Relaxed surfaces of SrRh3O6 (C2/m)

Miller indices refer to the conventional cell with roughly a = 5.3 Å, b = 15.3 Å, c = 17.1 Å, beta = 96.0°. A slab's termination, or an adsorbate's site, needn't be the most stable one. Unless it was free, the lattice is the bulk crystal's, which may come from another functional.

A (111) slab (90 O, 45 Rh and 15 Sr atoms, net moment 8.2 μB), relaxed in r2SCAN with the first 70 atoms held:
150
Lattice="8.1394 0 0 2.3061 18.2564 0 0 0 30.3089" pbc="T T F"
Sr 8.955 12.019 11.985
Rh 1.734 8.876 12.087
O 7.557 3.869 12.218
O 2.333 13.902 12.216
Rh 4.069 14.949 12.28
O 5.812 15.993 12.335
O 6.4 7.791 12.368
Rh 4.098 2.67 12.457
O 0.655 1.548 12.733
O 8.16 9.768 12.772
Rh 4.659 8.602 13.042
O 2.406 3.444 13.1
Sr 5.832 5.453 13.216
O 5.238 13.538 13.16
Rh 6.985 14.581 13.216
O 1.12 7.462 13.332
O 8.733 15.624 13.272
Rh 7.006 2.303 13.39
O 3.505 1.137 13.66
O 2.87 9.358 13.699
Rh 7.567 8.235 13.975
O 5.265 3.114 14.064
O 8.158 13.169 14.097
O 4.108 7.037 14.214
Rh 9.902 14.213 14.152
O 3.498 15.259 14.216
Rh 1.791 2.029 14.346
Sr 5.016 17.143 14.448
O 6.436 0.767 14.601
O 5.814 9.121 14.718
O 8.144 2.719 14.941
Rh 2.341 7.771 14.893
O 2.93 12.799 15.019
O 6.975 6.675 15.134
Rh 4.669 13.845 15.085
O 6.416 14.977 15.147
Rh 4.688 1.578 15.258
O 1.165 0.455 15.508
Sr 8.408 16.714 15.536
O 8.77 8.613 15.592
Sr 3.832 10.61 15.564
Rh 5.247 7.49 15.843
O 2.959 2.393 15.966
O 5.825 12.347 15.954
Rh 7.572 13.479 16.016
O 9.311 14.525 16.081
Rh 7.594 1.296 16.207
O 1.791 6.349 16.159
O 6.427 18.203 16.383
O 3.499 8.301 16.5
Sr 7.225 10.181 16.653
Rh 8.143 7.038 16.755
O 5.827 2.031 16.886
O 8.743 12.065 16.885
Rh 2.339 13.112 16.949
O 4.67 5.954 17.037
O 4.082 14.155 17.003
Rh 2.367 0.833 17.125
O 6.43 7.931 17.44
O 9.371 17.966 17.401
Rh 2.929 6.765 17.711
O 0.676 1.606 17.768
O 3.508 11.7 17.828
Sr 4.102 3.615 17.884
Rh 5.255 12.743 17.884
O 7.003 13.786 17.941
O 7.529 5.624 18.001
Rh 5.276 0.465 18.058
O 4.081 17.556 18.329
O 1.14 7.52 18.368
O 8.018 9.315 7.866
O 2.408 3.332 8.147
Rh 6.414 10.235 8.374
Rh 0.72 3.894 8.748
O 2.79 9.031 8.764
Sr 7.536 7.041 8.989
O 4.791 11.019 9.001
O 5.186 2.691 9.167
Rh 9.305 9.865 9.285
O 7.13 4.77 9.389
Rh 3.535 15.904 9.4
O 5.203 16.944 9.426
O 10.02 15.07 9.516
Rh 3.553 3.675 9.649
O 5.831 8.676 9.593
O 8.14 2.484 9.939
Sr 4.327 0.508 9.997
O 7.55 10.935 10.059
O 1.771 4.571 10.228
Rh 4.023 9.526 10.159
O 4.682 14.568 10.395
Rh 6.418 3.365 10.533
O 8.694 8.469 10.525
Rh 6.395 15.726 10.462
O 8.087 16.841 10.601
O 2.887 2.268 10.856
O 2.368 10.44 10.852
Sr 5.54 12.382 10.912
Sr 7.665 0.203 11.103
Rh 6.966 9.306 11.179
O 4.725 4.212 11.262
O 7.581 14.182 11.278
Rh 9.309 15.356 11.31
Rh 1.191 3.105 11.545
O 3.491 8.121 11.48
O 2.931 16.403 11.459
O 5.823 1.792 11.742
O 5.215 10.103 11.769
Rh 5.85 6.41 18.633
O 3.548 1.277 18.729
O 6.431 11.329 18.793
Rh 8.152 12.404 18.836
O 2.376 5.2 18.92
O 1.756 13.433 18.872
Rh 0.057 0.176 18.993
Sr 3.238 15.327 19.014
O 7.028 17.178 19.298
O 4.082 7.252 19.384
O 6.426 0.948 19.593
Rh 8.749 5.952 19.6
O 5.239 4.843 19.75
O 9.311 11.039 19.774
Rh 2.932 12.038 19.765
O 4.666 13.148 19.802
Rh 5.279 18.015 19.967
O 7.066 6.892 20.202
Sr 6.517 14.922 20.2
O 9.878 16.863 20.212
Sr 2.074 8.826 20.265
Rh 3.521 5.741 20.524
O 1.239 0.537 20.609
O 4.089 10.499 20.599
O 7.975 4.561 20.749
Rh 5.831 11.651 20.734
O 7.516 12.785 20.767
O 4.572 16.35 20.88
Rh 8.168 17.832 20.911
O 1.82 6.545 21.043
Sr 5.61 8.521 21.122
O 4.16 0.162 21.442
Rh 6.358 5.169 21.381
O 7.094 10.316 21.489
Rh 8.741 11.38 21.625
O 2.34 12.504 21.601
Rh 2.927 17.311 21.695
O 4.859 6.245 21.97
O 9.382 17.968 22.354
O 1.863 10.077 22.456
O 5.077 12.024 22.493
Rh 3.41 11.214 22.642
